Relaxed structures from a DFT study of gaseous GeFI3; name: fluorotriiodogermane

They can include metastable forms and fragments. An ion may have rearranged or come apart. Learned potentials proposed many of the starting structures.

The neutral form of GeFI3 (1 F, 1 Ge and 3 I atoms, singlet), relaxed in ωB97X-D3(BJ):
5
pbc="F F F"
Ge -0.077 -0.023 0.006
F -1.725 -0.529 0.14
I 0.575 0.86 2.202
I 0.005 1.705 -1.736
I 1.222 -2.012 -0.612

The cation of GeFI3 (1 F, 1 Ge and 3 I atoms, charge +1, doublet), relaxed in ωB97X-D3(BJ):
5
pbc="F F F"
Ge -0.126 -0.287 -0.042
F -1.785 -0.634 0.123
I 0.559 1.223 1.832
I 0.114 1.869 -1.289
I 1.239 -2.171 -0.625

The anion of GeFI3 (1 F, 1 Ge and 3 I atoms, charge -1, doublet), relaxed in ωB97X-D3(BJ):
5
pbc="F F F"
Ge 0.13 0.042 -0.008
F -1.558 -0.459 0.128
I 0.454 0.91 2.494
I -0.177 1.836 -1.957
I 1.151 -2.329 -0.657
